Relaxed point defects in Sn2Ge9Si4 (C2221)

Each is one defect in a periodic cell, named by the atoms that it adds and removes. Nearby atoms may have rearranged, and its site needn't be the most stable one. Unless it was free, the lattice is the bulk crystal's, which may come from another functional.

One Ge vacancy (Ge71Si32Sn16, charge -3, atomic moments summing to 0.5 μB), relaxed in r2SCAN+rVV10:
119
Lattice="11.2701 0 0 5.635 0 11.2228 2.8175 -22.3755 5.6114" pbc="T T T"
Sn 10.235 -1.331 0.412
Ge 2.871 -2.883 1.348
Ge 11.27 -5.556 1.395
Ge 5.637 -5.533 1.399
Ge 8.405 -2.884 1.445
Sn 12.313 -1.329 2.383
Sn 6.556 -1.365 2.498
Ge 4.218 -9.742 2.814
Ge 9.848 -9.746 2.803
Ge 7.029 -7.02 2.779
Ge 12.653 -7.005 2.824
Si 9.825 -4.243 2.832
Si 4.157 -4.256 2.865
Si 5.631 -13.976 4.207
Si 11.272 -13.97 4.21
Ge 2.816 -11.186 4.209
Ge 8.448 -11.189 4.203
Si 5.63 -8.373 4.206
Si 11.256 -8.39 4.206
Ge 8.44 -5.63 4.204
Ge 11.296 -2.929 4.185
Ge 2.749 -5.58 4.287
Ge 5.44 -2.881 4.361
Ge 7.066 -15.332 5.596
Ge 12.704 -15.337 5.589
Ge 4.232 -12.61 5.617
Ge 9.872 -12.601 5.62
Ge 7.047 -9.746 5.599
Ge 12.688 -9.74 5.607
Ge 4.251 -6.993 5.625
Ge 9.868 -7.026 5.622
Si 7.056 -4.225 5.569
Si 9.903 -18.152 5.665
Si 4.279 -18.131 5.676
Si 12.79 -4.058 5.756
Sn 10.262 -1.332 5.962
Sn 4.191 -1.675 6.473
Ge 8.457 -19.518 7.022
Ge 14.092 -19.495 7.02
Ge 5.637 -16.704 7.03
Ge 11.267 -16.71 7.007
Si 8.454 -13.964 7.016
Si 14.089 -13.973 7.013
Ge 5.631 -11.162 7.009
Ge 11.276 -11.16 7.017
Si 8.452 -8.389 7.008
Si 14.09 -8.364 7.01
Ge 5.645 -5.53 7.047
Ge 11.272 -5.525 6.965
Ge 8.449 -2.873 7.011
Sn 12.685 -1.63 7.555
Sn 6.636 -1.314 8.036
Si 15.411 -4.064 8.271
Si 7.002 -18.151 8.371
Si 12.626 -18.137 8.36
Ge 9.84 -15.336 8.436
Ge 15.468 -15.336 8.446
Ge 7.033 -12.6 8.411
Ge 12.673 -12.609 8.409
Ge 9.858 -9.746 8.423
Ge 15.488 -9.743 8.417
Ge 7.041 -7.028 8.399
Ge 12.661 -6.989 8.394
Si 9.853 -4.23 8.445
Sn 15.134 -21.031 8.845
Sn 9.379 -21.067 8.914
Ge 11.467 -2.884 9.646
Ge 14.161 -5.575 9.73
Ge 11.244 -19.492 9.807
Ge 8.456 -16.838 9.815
Ge 14.085 -16.847 9.822
Si 5.634 -13.971 9.822
Si 11.274 -13.977 9.819
Ge 8.458 -11.187 9.827
Ge 14.092 -11.189 9.818
Si 5.651 -8.392 9.814
Si 11.28 -8.374 9.809
Ge 8.472 -5.632 9.816
Ge 5.632 -2.916 9.829
Ge 5.699 -19.503 9.881
Sn 13.07 -21.023 10.818
Sn 7.349 -21.25 10.952
Ge 7.069 -15.337 11.199
Ge 12.703 -15.345 11.201
Ge 9.878 -12.609 11.233
Ge 15.507 -12.606 11.234
Ge 7.062 -9.741 11.226
Ge 12.69 -9.742 11.208
Ge 9.886 -7.024 11.239
Ge 15.524 -7.009 11.193
Si 12.75 -4.254 11.153
Si 7.088 -4.242 11.187
Si 9.891 -18.146 11.28
Si 15.544 -18.141 11.278
Sn 10.346 -1.368 11.504
Ge 8.42 -19.505 12.605
Ge 11.272 -16.722 12.628
Ge 16.906 -16.703 12.632
Si 8.454 -13.971 12.625
Si 14.085 -13.972 12.624
Ge 11.273 -11.154 12.625
Ge 16.908 -11.16 12.625
Si 8.45 -8.363 12.643
Si 14.097 -8.366 12.602
Ge 14.123 -19.5 12.66
Si 12.65 -18.139 13.983
Si 18.27 -18.14 13.984
Ge 9.839 -15.343 14.048
Ge 12.665 -12.61 14.018
Ge 18.306 -12.607 14.02
Ge 15.473 -15.331 14.055
Sn 15.185 -21.237 14.32
Sn 9.482 -21.02 14.446
Ge 16.848 -19.504 15.383
Ge 8.457 -16.839 15.434
Ge 14.089 -16.831 15.442
Ge 11.301 -19.485 15.459
Sn 13.162 -21.061 16.353
Sn 18.687 -21.029 16.417

One Si vacancy (Ge72Si31Sn16, charge -2), loosely relaxed in r2SCAN+rVV10:
119
Lattice="11.2701 0 0 5.635 0 11.2228 2.8175 -22.3755 5.6114" pbc="T T T"
Sn 10.263 -1.369 0.397
Ge 2.882 -2.872 1.326
Ge 5.642 -5.549 1.398
Ge 11.269 -5.548 1.394
Ge 8.425 -2.878 1.402
Sn 6.538 -1.31 2.264
Sn 12.327 -1.36 2.382
Ge 4.226 -9.78 2.801
Ge 9.858 -9.788 2.803
Ge 12.656 -7.055 2.771
Ge 7.03 -7.046 2.777
Si 4.183 -4.232 2.834
Si 9.81 -4.241 2.845
Ge 2.818 -16.854 4.246
Si 5.648 -14.028 4.205
Si 11.283 -13.992 4.207
Ge 2.834 -11.223 4.199
Ge 8.456 -11.224 4.208
Si 5.641 -8.412 4.196
Si 11.276 -8.422 4.199
Ge 2.821 -5.67 4.178
Ge 8.457 -5.667 4.201
Ge 5.641 -2.854 4.175
Ge 11.277 -2.89 4.194
Sn 13.097 -21.054 5.311
Ge 4.428 -18.354 5.437
Si 12.735 -4.251 5.541
Si 7.091 -4.225 5.537
Si 9.88 -18.186 5.638
Ge 7.099 -15.38 5.592
Ge 12.686 -15.367 5.594
Ge 4.246 -12.645 5.606
Ge 9.882 -12.631 5.618
Ge 7.059 -9.775 5.594
Ge 12.703 -9.781 5.597
Ge 4.255 -7.039 5.609
Ge 9.895 -7.045 5.616
Sn 10.244 -1.347 6.007
Sn 4.7 -1.323 6.067
Ge 8.221 -19.524 6.804
Ge 5.609 -16.76 6.958
Ge 11.251 -16.759 7.013
Si 8.472 -14.004 7.014
Si 14.081 -13.994 7.004
Ge 5.644 -11.196 7.006
Ge 11.283 -11.192 7.017
Si 8.463 -8.406 7.002
Si 14.099 -8.402 7.001
Ge 5.644 -5.545 6.988
Ge 11.281 -5.55 7.001
Ge 8.423 -2.881 7.03
Ge 14.121 -2.896 6.983
Ge 14.143 -19.446 7.056
Sn 12.299 -1.376 7.995
Sn 6.729 -1.217 8.108
Si 6.986 -18.142 8.339
Si 12.647 -18.137 8.376
Ge 15.482 -15.361 8.396
Ge 7.048 -12.641 8.402
Ge 12.675 -12.646 8.419
Ge 9.86 -9.775 8.416
Ge 15.493 -9.778 8.412
Ge 7.029 -7.045 8.379
Ge 12.664 -7.044 8.388
Si 9.822 -4.247 8.444
Ge 9.848 -15.377 8.451
Si 15.47 -4.25 8.45
Sn 9.357 -21.013 8.675
Sn 15.141 -21.068 8.842
Ge 11.221 -19.515 9.74
Ge 8.467 -16.881 9.827
Ge 14.099 -16.821 9.812
Si 5.644 -14.015 9.802
Si 11.287 -14.026 9.843
Ge 8.467 -11.225 9.812
Ge 14.101 -11.225 9.814
Si 5.639 -8.409 9.805
Si 11.28 -8.412 9.813
Ge 8.458 -5.671 9.805
Ge 14.087 -5.657 9.808
Ge 5.666 -2.898 9.792
Ge 11.227 -2.872 9.831
Ge 5.7 -19.517 9.859
Sn 13.049 -21.051 10.785
Sn 7.549 -21.009 10.937
Si 15.572 -18.129 11.228
Ge 7.085 -15.37 11.192
Ge 9.884 -12.639 11.227
Ge 15.523 -12.642 11.22
Ge 7.062 -9.776 11.199
Ge 12.703 -9.779 11.206
Ge 9.892 -7.044 11.231
Ge 15.522 -7.04 11.228
Si 7.094 -4.251 11.171
Si 12.707 -4.234 11.158
Si 9.957 -18.162 11.295
Ge 12.715 -15.39 11.256
Sn 10.121 -1.114 11.438
Ge 14.103 -19.442 12.558
Ge 16.955 -16.764 12.618
Si 8.476 -14.008 12.619
Si 14.118 -14.001 12.628
Ge 11.289 -11.196 12.62
Ge 16.921 -11.196 12.614
Si 8.462 -8.409 12.611
Si 14.099 -8.408 12.617
Ge 11.336 -16.817 12.721
Ge 8.693 -19.538 12.809
Si 7.062 -18.179 13.998
Ge 9.839 -15.394 14.047
Ge 15.523 -15.367 14.036
Ge 7.053 -12.64 14.013
Ge 12.682 -12.649 14.023
Si 12.654 -18.319 14.139
Sn 15.14 -21.063 14.303
Sn 9.846 -20.911 14.874
Ge 16.927 -19.541 15.424
Ge 14.127 -16.848 15.392
Sn 12.669 -20.663 15.811

One Si vacancy (Ge72Si31Sn16, charge -4), loosely relaxed in r2SCAN+rVV10:
119
Lattice="11.2701 0 0 5.635 0 11.2228 2.8175 -22.3755 5.6114" pbc="T T T"
Sn 10.26 -1.339 0.4
Ge 2.947 -2.848 1.245
Ge 8.416 -2.873 1.386
Sn 6.505 -1.299 2.204
Sn 12.362 -1.386 2.37
Ge 4.234 -9.774 2.805
Ge 9.869 -9.783 2.809
Ge 1.389 -7.052 2.762
Ge 7.034 -7.049 2.757
Si 4.173 -4.246 2.788
Si 9.806 -4.234 2.83
Ge 5.655 -2.895 4.103
Si 5.666 -14.023 4.219
Si 11.324 -14.007 4.218
Ge 2.849 -11.221 4.212
Ge 8.478 -11.234 4.208
Si 5.655 -8.409 4.191
Si 11.283 -8.414 4.196
Ge 2.824 -5.667 4.166
Ge 8.459 -5.674 4.183
Ge 11.274 -2.892 4.189
Si 12.717 -4.271 5.531
Si 7.091 -4.233 5.514
Ge 4.423 -18.302 5.636
Ge 7.108 -15.382 5.605
Ge 12.756 -15.39 5.597
Ge 4.27 -12.642 5.622
Ge 9.909 -12.643 5.624
Ge 7.073 -9.78 5.587
Ge 12.71 -9.773 5.595
Ge 4.259 -7.038 5.602
Ge 9.892 -7.049 5.61
Si 9.942 -18.16 5.688
Sn 4.603 -1.385 5.928
Sn 10.287 -1.346 6.041
Ge 8.301 -19.522 6.835
Ge 14.078 -19.547 7.024
Ge 11.309 -16.741 7.029
Si 8.487 -14.006 7.022
Si 14.124 -14.008 7.02
Ge 5.663 -11.189 7.01
Ge 11.304 -11.194 7.016
Si 8.473 -8.417 6.995
Si 14.102 -8.397 7
Ge 11.265 -5.551 6.997
Ge 5.651 -5.548 6.981
Ge 8.426 -2.886 7
Ge 14.093 -2.941 6.98
Ge 5.667 -16.729 7.058
Sn 6.586 -1.332 7.978
Sn 12.379 -1.311 8.016
Si 12.656 -18.18 8.384
Si 7.085 -18.136 8.38
Ge 12.698 -12.651 8.413
Ge 7.059 -12.642 8.408
Ge 4.23 -9.774 8.41
Ge 9.869 -9.787 8.414
Ge 7.038 -7.052 8.368
Ge 12.656 -7.048 8.381
Si 15.462 -4.273 8.442
Si 9.826 -4.23 8.444
Ge 9.876 -15.371 8.458
Ge 15.497 -15.367 8.466
Sn 9.423 -21.024 8.705
Sn 15.119 -21.09 8.849
Ge 5.693 -19.507 9.813
Ge 11.249 -19.53 9.805
Ge 14.12 -16.892 9.845
Si 5.661 -14 9.834
Si 11.311 -14.021 9.841
Ge 8.477 -11.231 9.818
Ge 14.117 -11.227 9.815
Si 5.646 -8.407 9.8
Si 11.281 -8.422 9.805
Ge 8.459 -5.668 9.79
Ge 14.072 -5.662 9.803
Ge 5.625 -2.913 9.804
Ge 11.224 -2.832 9.808
Ge 8.504 -16.862 9.863
Sn 7.506 -21.066 10.813
Sn 13.095 -21.04 10.862
Si 12.691 -4.218 11.131
Ge 7.106 -15.352 11.214
Ge 12.727 -15.411 11.238
Ge 9.904 -12.641 11.237
Ge 15.532 -12.636 11.239
Ge 7.067 -9.779 11.199
Ge 12.711 -9.78 11.203
Ge 9.893 -7.051 11.214
Ge 15.527 -7.035 11.221
Si 7.103 -4.244 11.161
Si 9.939 -18.181 11.319
Si 15.591 -18.193 11.294
Sn 10.091 -0.927 11.332
Ge 16.956 -16.743 12.627
Si 8.496 -14.003 12.642
Si 14.12 -14.011 12.631
Ge 11.299 -11.189 12.627
Ge 16.934 -11.193 12.63
Si 8.465 -8.41 12.606
Si 14.111 -8.41 12.61
Ge 11.28 -5.556 12.594
Ge 16.911 -5.537 12.609
Ge 8.532 -19.566 12.699
Ge 14.208 -19.553 12.709
Ge 11.344 -16.81 12.708
Si 7.028 -18.183 13.989
Ge 12.691 -12.65 14.024
Ge 7.074 -12.637 14.027
Si 12.724 -18.246 14.081
Ge 9.871 -15.396 14.061
Ge 15.532 -15.355 14.053
Sn 9.717 -21.077 14.524
Sn 14.841 -21.124 14.774
Ge 16.865 -19.53 15.39
Ge 8.506 -16.91 15.449
Ge 14.165 -16.845 15.432
Sn 12.048 -20.085 15.977
Sn 18.755 -21.062 16.343

One Si vacancy (Ge72Si31Sn16, charge -3, atomic moments summing to 0.5 μB), loosely relaxed in r2SCAN+rVV10:
119
Lattice="11.2701 0 0 5.635 0 11.2228 2.8175 -22.3755 5.6114" pbc="T T T"
Sn 10.275 -1.349 0.414
Ge 2.948 -2.87 1.257
Ge 11.27 -5.546 1.391
Ge 8.418 -2.872 1.386
Sn 6.479 -1.312 2.169
Sn 12.375 -1.398 2.381
Ge 4.236 -9.776 2.804
Ge 9.869 -9.783 2.812
Ge 7.037 -7.054 2.762
Ge 12.657 -7.057 2.766
Si 4.178 -4.255 2.802
Si 9.805 -4.235 2.836
Ge 5.656 -2.883 4.108
Si 5.666 -14.024 4.217
Si 11.327 -14 4.217
Ge 2.852 -11.22 4.211
Ge 8.477 -11.235 4.209
Si 5.655 -8.413 4.193
Si 11.284 -8.417 4.201
Ge 2.824 -5.676 4.17
Ge 8.461 -5.678 4.185
Ge 11.277 -2.897 4.195
Si 12.725 -4.273 5.536
Si 7.093 -4.234 5.51
Ge 7.111 -15.378 5.603
Ge 12.742 -15.394 5.597
Ge 4.267 -12.645 5.621
Ge 9.911 -12.64 5.624
Ge 7.072 -9.782 5.59
Ge 12.713 -9.776 5.597
Ge 4.261 -7.042 5.604
Ge 9.895 -7.049 5.614
Ge 4.399 -18.243 5.675
Si 9.926 -18.178 5.654
Sn 4.626 -1.374 5.953
Sn 10.299 -1.35 6.046
Ge 8.24 -19.49 6.814
Ge 14.097 -19.539 7.049
Ge 11.292 -16.76 7.022
Si 8.492 -14.006 7.021
Si 14.112 -14.006 7.018
Ge 5.662 -11.193 7.014
Ge 11.302 -11.19 7.017
Si 8.472 -8.417 6.998
Si 14.106 -8.401 7.002
Ge 11.273 -5.557 7.002
Ge 5.652 -5.548 6.981
Ge 8.449 -2.903 6.991
Ge 14.104 -2.936 6.982
Ge 5.664 -16.693 7.077
Sn 6.625 -1.359 7.994
Sn 12.384 -1.319 8.023
Si 12.658 -18.173 8.384
Si 7.057 -18.119 8.392
Ge 7.062 -12.645 8.409
Ge 12.694 -12.647 8.414
Ge 4.232 -9.776 8.413
Ge 9.869 -9.784 8.416
Ge 7.037 -7.052 8.369
Ge 12.66 -7.053 8.383
Si 15.465 -4.274 8.446
Si 9.832 -4.245 8.448
Ge 9.876 -15.378 8.453
Ge 15.487 -15.343 8.473
Sn 9.386 -21.034 8.65
Sn 15.135 -21.102 8.858
Ge 5.695 -19.512 9.832
Ge 11.231 -19.539 9.764
Ge 14.12 -16.878 9.843
Si 5.663 -13.995 9.84
Si 11.308 -14.02 9.837
Ge 8.477 -11.23 9.818
Ge 14.116 -11.226 9.816
Si 5.647 -8.406 9.802
Si 11.283 -8.421 9.809
Ge 8.459 -5.675 9.794
Ge 14.072 -5.665 9.804
Ge 5.632 -2.922 9.813
Ge 11.222 -2.837 9.81
Ge 8.507 -16.861 9.866
Sn 7.524 -21.055 10.838
Sn 13.066 -21.058 10.83
Si 12.693 -4.221 11.133
Ge 7.104 -15.36 11.216
Ge 12.734 -15.395 11.235
Ge 9.903 -12.642 11.235
Ge 15.536 -12.627 11.241
Ge 7.07 -9.777 11.2
Ge 12.711 -9.782 11.204
Ge 9.896 -7.049 11.22
Ge 15.523 -7.038 11.223
Si 7.102 -4.258 11.171
Si 9.955 -18.188 11.307
Si 15.588 -18.185 11.285
Sn 10.048 -0.95 11.313
Ge 16.967 -16.759 12.632
Si 8.494 -14.004 12.639
Si 14.13 -14.006 12.63
Ge 11.301 -11.193 12.627
Ge 16.936 -11.186 12.632
Si 8.468 -8.41 12.608
Si 14.111 -8.415 12.613
Ge 11.287 -5.559 12.602
Ge 8.592 -19.574 12.727
Ge 14.189 -19.553 12.658
Ge 11.335 -16.792 12.687
Si 7.043 -18.21 13.995
Si 12.75 -18.207 14.03
Ge 15.548 -15.35 14.046
Ge 12.695 -12.652 14.023
Ge 7.076 -12.632 14.025
Ge 9.867 -15.395 14.058
Sn 9.723 -21.124 14.582
Sn 14.817 -21.122 14.707
Ge 16.859 -19.574 15.374
Ge 8.495 -16.903 15.444
Ge 14.171 -16.827 15.417
Sn 12.005 -19.932 15.933
Sn 18.746 -21.064 16.398

One interstitial Sn atom (Ge72Si32Sn17, charge +2), relaxed in r2SCAN+rVV10:
121
Lattice="11.2701 0 0 5.635 0 11.2228 2.8175 -22.3755 5.6114" pbc="T T T"
Sn 10.228 -1.322 0.359
Ge 5.639 -5.554 1.413
Ge 11.282 -5.555 1.419
Ge 2.835 -2.885 1.388
Ge 8.486 -2.915 1.397
Sn 6.702 -1.325 2.386
Sn 12.23 -1.328 2.402
Ge 4.22 -9.756 2.839
Ge 9.855 -9.757 2.832
Ge 7.03 -7.038 2.802
Ge 12.67 -7.04 2.802
Si 9.832 -4.261 2.872
Si 4.198 -4.236 2.862
Si 5.637 -13.958 4.243
Si 11.27 -13.956 4.235
Ge 2.825 -11.197 4.233
Ge 8.46 -11.19 4.234
Si 5.644 -8.398 4.225
Si 11.283 -8.406 4.217
Ge 2.834 -5.666 4.213
Ge 8.467 -5.679 4.224
Ge 5.674 -2.89 4.193
Ge 11.291 -2.91 4.223
Ge 2.825 -16.795 4.254
Ge 8.45 -16.801 4.254
Ge 7.069 -15.312 5.632
Ge 12.7 -15.309 5.624
Ge 9.877 -12.593 5.648
Ge 7.06 -9.753 5.624
Ge 12.698 -9.757 5.62
Ge 9.897 -7.056 5.636
Ge 4.262 -7.035 5.642
Si 7.102 -4.254 5.567
Si 12.742 -4.259 5.578
Si 4.28 -18.107 5.704
Si 9.904 -18.11 5.699
Ge 4.242 -12.597 5.652
Sn 4.671 -1.357 6.026
Sn 10.268 -1.358 6.028
Ge 14.077 -19.455 7.031
Ge 11.257 -16.668 7.048
Si 14.091 -13.954 7.046
Si 8.453 -13.944 7.042
Ge 5.639 -11.154 7.039
Ge 11.28 -11.156 7.038
Si 8.464 -8.396 7.032
Si 14.1 -8.394 7.024
Ge 11.285 -5.575 7.012
Ge 5.65 -5.549 7.023
Ge 8.468 -2.908 7.021
Ge 14.123 -2.902 7.006
Ge 8.47 -19.495 7.071
Ge 5.642 -16.685 7.054
Sn 6.699 -1.33 8.04
Sn 12.335 -1.32 7.99
Sn 6.499 -21.993 8.141
Si 6.999 -18.123 8.408
Si 12.644 -18.083 8.383
Ge 7.034 -12.591 8.435
Ge 12.671 -12.597 8.436
Ge 9.856 -9.758 8.447
Ge 15.488 -9.754 8.446
Ge 7.029 -7.039 8.412
Ge 12.668 -7.049 8.411
Ge 9.828 -15.304 8.471
Ge 15.482 -15.313 8.47
Si 9.821 -4.288 8.452
Si 15.468 -4.255 8.473
Sn 9.545 -21.045 8.903
Sn 14.919 -20.997 8.938
Ge 11.36 -2.978 9.731
Si 11.271 -13.956 9.849
Si 5.635 -13.949 9.848
Ge 8.461 -11.195 9.845
Ge 14.092 -11.193 9.845
Si 5.648 -8.405 9.833
Si 11.28 -8.402 9.835
Ge 8.462 -5.674 9.84
Ge 14.114 -5.687 9.824
Ge 5.646 -2.891 9.817
Ge 5.622 -19.472 9.887
Ge 11.288 -19.396 9.875
Ge 8.441 -16.792 9.853
Ge 14.089 -16.793 9.851
Sn 7.478 -21.023 10.935
Sn 12.952 -21.029 10.987
Ge 7.059 -15.305 11.235
Ge 12.703 -15.307 11.235
Ge 7.066 -9.755 11.234
Ge 12.698 -9.754 11.237
Si 7.078 -4.251 11.178
Si 12.749 -4.281 11.188
Si 9.891 -18.074 11.31
Si 15.515 -18.092 11.327
Ge 9.879 -12.595 11.263
Ge 15.51 -12.595 11.261
Ge 9.894 -7.045 11.255
Ge 15.538 -7.047 11.254
Sn 10.321 -1.41 11.493
Ge 16.914 -11.155 12.646
Si 8.464 -8.394 12.643
Si 14.099 -8.39 12.642
Ge 14.093 -19.453 12.696
Ge 8.482 -19.413 12.71
Ge 11.273 -16.666 12.667
Ge 16.9 -16.67 12.665
Si 8.455 -13.95 12.654
Si 14.087 -13.947 12.658
Ge 11.279 -11.154 12.653
Si 12.634 -18.091 14.024
Si 18.264 -18.079 14.028
Ge 18.304 -12.597 14.045
Ge 9.835 -15.307 14.087
Ge 15.462 -15.31 14.087
Ge 12.668 -12.595 14.053
Sn 15.182 -21.038 14.436
Sn 9.49 -21.044 14.462
Ge 11.272 -19.456 15.463
Ge 16.924 -19.452 15.483
Sn 13.102 -21.038 16.391
Sn 18.725 -21.027 16.442

One interstitial Sn atom (Ge72Si32Sn17, charge -2), loosely relaxed in r2SCAN+rVV10:
121
Lattice="11.2701 0 0 5.635 0 11.2228 2.8175 -22.3755 5.6114" pbc="T T T"
Sn 10.3 -1.374 0.459
Ge 2.875 -2.922 1.413
Ge 8.396 -2.9 1.379
Ge 5.637 -5.578 1.453
Sn 6.581 -1.377 2.453
Sn 12.31 -1.414 2.46
Si 9.752 -4.339 2.744
Ge 4.218 -9.779 2.831
Ge 9.859 -9.8 2.846
Ge 7.013 -7.102 2.812
Ge 12.661 -7.052 2.836
Si 4.18 -4.264 2.903
Ge 11.077 -2.976 4.14
Ge 2.849 -16.868 4.24
Ge 8.483 -16.863 4.234
Si 5.658 -14.011 4.233
Si 11.289 -14.005 4.234
Ge 2.826 -11.228 4.228
Ge 8.46 -11.23 4.245
Si 5.61 -8.416 4.246
Si 11.27 -8.427 4.234
Ge 8.42 -5.692 4.21
Ge 2.756 -5.605 4.268
Ge 5.555 -2.906 4.317
Sn 9.066 -1.353 4.718
Ge 7.099 -15.367 5.62
Ge 12.73 -15.366 5.613
Ge 4.26 -12.637 5.635
Ge 7.062 -9.767 5.629
Ge 12.694 -9.788 5.626
Ge 9.894 -7.036 5.638
Si 7.043 -4.287 5.602
Si 12.65 -4.138 5.61
Si 4.307 -18.168 5.7
Si 9.94 -18.173 5.681
Ge 9.889 -12.641 5.653
Ge 4.21 -7.025 5.652
Ge 13.238 -1.842 5.932
Sn 4.576 -1.359 6.226
Ge 8.547 -2.847 6.864
Ge 8.489 -19.516 7.047
Ge 11.305 -16.742 7.039
Si 8.478 -14.003 7.049
Si 14.111 -13.995 7.034
Ge 5.66 -11.199 7.031
Ge 11.283 -11.191 7.043
Si 8.46 -8.388 7.035
Si 14.089 -8.419 7.032
Ge 11.302 -5.552 7.027
Ge 14.143 -19.53 7.067
Ge 5.667 -16.734 7.051
Ge 5.567 -5.532 7.064
Sn 11.154 -1.088 7.44
Sn 6.751 -1.426 8.119
Si 7.026 -18.176 8.402
Si 12.676 -18.166 8.394
Ge 7.055 -12.638 8.437
Ge 12.685 -12.642 8.43
Ge 4.236 -9.79 8.426
Ge 9.861 -9.768 8.446
Ge 7.023 -7.018 8.412
Ge 12.682 -7.048 8.425
Si 9.882 -4.19 8.409
Ge 9.864 -15.377 8.467
Ge 15.496 -15.359 8.463
Si 15.395 -4.175 8.527
Sn 13.963 -1.87 8.746
Sn 9.531 -21.069 8.85
Sn 15.129 -21.114 8.896
Ge 11.478 -2.885 9.69
Ge 14.123 -16.861 9.847
Si 5.661 -14.006 9.848
Si 11.295 -14.01 9.847
Ge 8.477 -11.224 9.846
Ge 14.113 -11.233 9.834
Si 5.662 -8.437 9.818
Si 11.293 -8.417 9.84
Ge 8.507 -5.633 9.798
Ge 5.69 -19.555 9.871
Ge 11.374 -19.544 9.877
Ge 8.484 -16.876 9.854
Ge 14.13 -5.704 9.863
Ge 5.715 -2.997 9.927
Sn 13.136 -21.172 10.932
Sn 7.529 -21.107 10.859
Ge 7.094 -15.373 11.228
Ge 12.736 -15.363 11.229
Ge 7.074 -9.781 11.236
Ge 12.702 -9.8 11.227
Ge 15.525 -7.13 11.246
Ge 9.901 -7.044 11.246
Si 12.701 -4.313 11.185
Si 9.965 -18.174 11.291
Si 15.57 -18.177 11.297
Ge 9.895 -12.642 11.257
Ge 15.534 -12.635 11.255
Si 7.151 -4.321 11.256
Sn 10.322 -1.413 11.533
Ge 11.296 -16.723 12.65
Ge 16.925 -11.188 12.649
Si 8.461 -8.396 12.645
Ge 16.901 -5.643 12.611
Ge 8.509 -19.513 12.651
Ge 14.138 -19.498 12.693
Ge 16.937 -16.748 12.654
Si 8.471 -14.001 12.651
Si 14.117 -13.996 12.652
Ge 11.284 -11.195 12.652
Si 14.093 -8.451 12.652
Si 7.037 -18.178 14.008
Si 12.657 -18.148 14.001
Ge 12.686 -12.64 14.045
Ge 18.316 -12.641 14.04
Ge 9.857 -15.366 14.073
Ge 15.501 -15.37 14.071
Sn 15.19 -21.197 14.397
Sn 9.507 -21.091 14.472
Ge 16.924 -19.546 15.441
Ge 11.319 -19.518 15.468
Sn 13.168 -21.078 16.415
Sn 18.746 -21.077 16.469

One interstitial Sn atom (Ge72Si32Sn17, charge -4), loosely relaxed in r2SCAN+rVV10:
121
Lattice="11.2701 0 0 5.635 0 11.2228 2.8175 -22.3755 5.6114" pbc="T T T"
Sn 10.258 -1.348 0.367
Sn 4.828 -2.006 0.996
Ge 8.595 -3.024 1.45
Sn 1.554 -0.663 1.436
Ge 5.656 -5.561 1.459
Ge 2.02 -3.105 2.199
Sn 7.024 -1.328 2.623
Ge 4.236 -9.791 2.837
Ge 9.881 -9.774 2.848
Ge 1.459 -7.051 2.835
Ge 7.009 -7.104 2.824
Si 4.219 -4.045 2.753
Si 9.884 -4.437 2.887
Ge 11.549 -3.158 3.989
Si 5.639 -13.982 4.21
Si 11.272 -13.978 4.206
Ge 2.822 -11.221 4.216
Ge 8.472 -11.215 4.23
Si 11.302 -8.405 4.232
Ge 2.972 -5.657 4.212
Si 5.654 -8.463 4.25
Ge 8.433 -5.735 4.264
Ge 5.735 -2.902 4.258
Si 4.252 -18.104 5.638
Si 9.883 -18.129 5.643
Ge 7.069 -15.343 5.585
Ge 12.699 -15.33 5.579
Ge 4.242 -12.633 5.619
Ge 9.883 -12.628 5.633
Ge 7.079 -9.788 5.644
Ge 12.709 -9.776 5.619
Si 12.737 -4.425 5.633
Si 7.107 -4.297 5.647
Ge 4.283 -7.105 5.673
Ge 9.889 -7.092 5.679
Sn 10.414 -1.482 5.754
Sn 4.516 -1.401 5.992
Ge 8.445 -19.499 6.996
Ge 14.057 -19.461 6.985
Ge 5.624 -16.706 7.009
Ge 11.247 -16.693 6.994
Si 8.453 -13.983 7.015
Si 14.09 -13.98 7.009
Ge 5.642 -11.206 7.024
Ge 11.276 -11.176 7.024
Si 14.108 -8.441 7.046
Ge 8.556 -2.925 6.976
Si 8.454 -8.419 7.074
Ge 5.656 -5.604 7.064
Ge 11.262 -5.63 7.107
Ge 14.017 -2.989 7.069
Sn 6.653 -1.343 7.883
Sn 12.217 -1.377 8.03
Si 12.634 -18.094 8.334
Si 6.997 -18.138 8.352
Ge 9.833 -15.333 8.435
Ge 15.482 -15.32 8.436
Ge 7.047 -12.633 8.418
Ge 12.676 -12.619 8.403
Ge 15.507 -9.806 8.443
Ge 12.682 -7.108 8.449
Ge 9.868 -9.782 8.46
Ge 7.055 -7.034 8.488
Si 15.47 -4.293 8.481
Si 9.854 -4.254 8.552
Sn 9.476 -21.008 8.85
Sn 15.031 -21.007 8.843
Ge 5.614 -19.472 9.803
Ge 11.272 -19.411 9.804
Ge 8.446 -16.835 9.801
Ge 14.092 -16.823 9.796
Si 5.637 -13.974 9.821
Si 11.272 -13.977 9.799
Ge 8.471 -11.237 9.834
Ge 14.096 -11.229 9.836
Si 5.674 -8.48 9.83
Ge 14.163 -5.763 9.849
Ge 5.659 -2.91 9.765
Si 11.276 -8.432 9.864
Ge 11.36 -2.988 9.94
Ge 8.438 -5.6 9.952
Sn 8.724 -0.918 10.302
Sn 7.413 -21.06 10.822
Sn 12.99 -21.086 10.838
Ge 7.066 -15.338 11.19
Ge 12.714 -15.318 11.17
Ge 9.882 -12.649 11.238
Ge 15.518 -12.625 11.25
Ge 7.096 -9.795 11.242
Ge 12.684 -9.81 11.241
Ge 15.52 -7.206 11.247
Si 12.831 -4.354 11.217
Si 9.897 -18.101 11.261
Si 15.522 -18.129 11.256
Ge 9.905 -7.048 11.285
Si 6.984 -4.229 11.321
Ge 8.479 -19.483 12.627
Ge 14.058 -19.472 12.599
Ge 11.263 -16.664 12.589
Ge 16.892 -16.704 12.606
Si 8.451 -13.985 12.625
Si 14.092 -13.982 12.632
Ge 11.268 -11.211 12.645
Ge 16.92 -11.183 12.643
Ge 16.873 -5.728 12.61
Si 14.066 -8.469 12.665
Si 8.478 -8.425 12.657
Si 7.02 -18.099 13.949
Si 12.618 -18.085 13.931
Ge 9.845 -15.32 14.048
Ge 7.044 -12.631 14.025
Ge 12.684 -12.628 14.04
Ge 15.477 -15.339 14.054
Sn 15.15 -21.025 14.375
Sn 9.482 -21.038 14.474
Ge 11.316 -19.397 15.435
Ge 16.892 -19.402 15.375
Ge 8.448 -16.811 15.413
Ge 14.076 -16.838 15.408
Sn 13.135 -21.035 16.352
Sn 18.624 -21.035 16.39
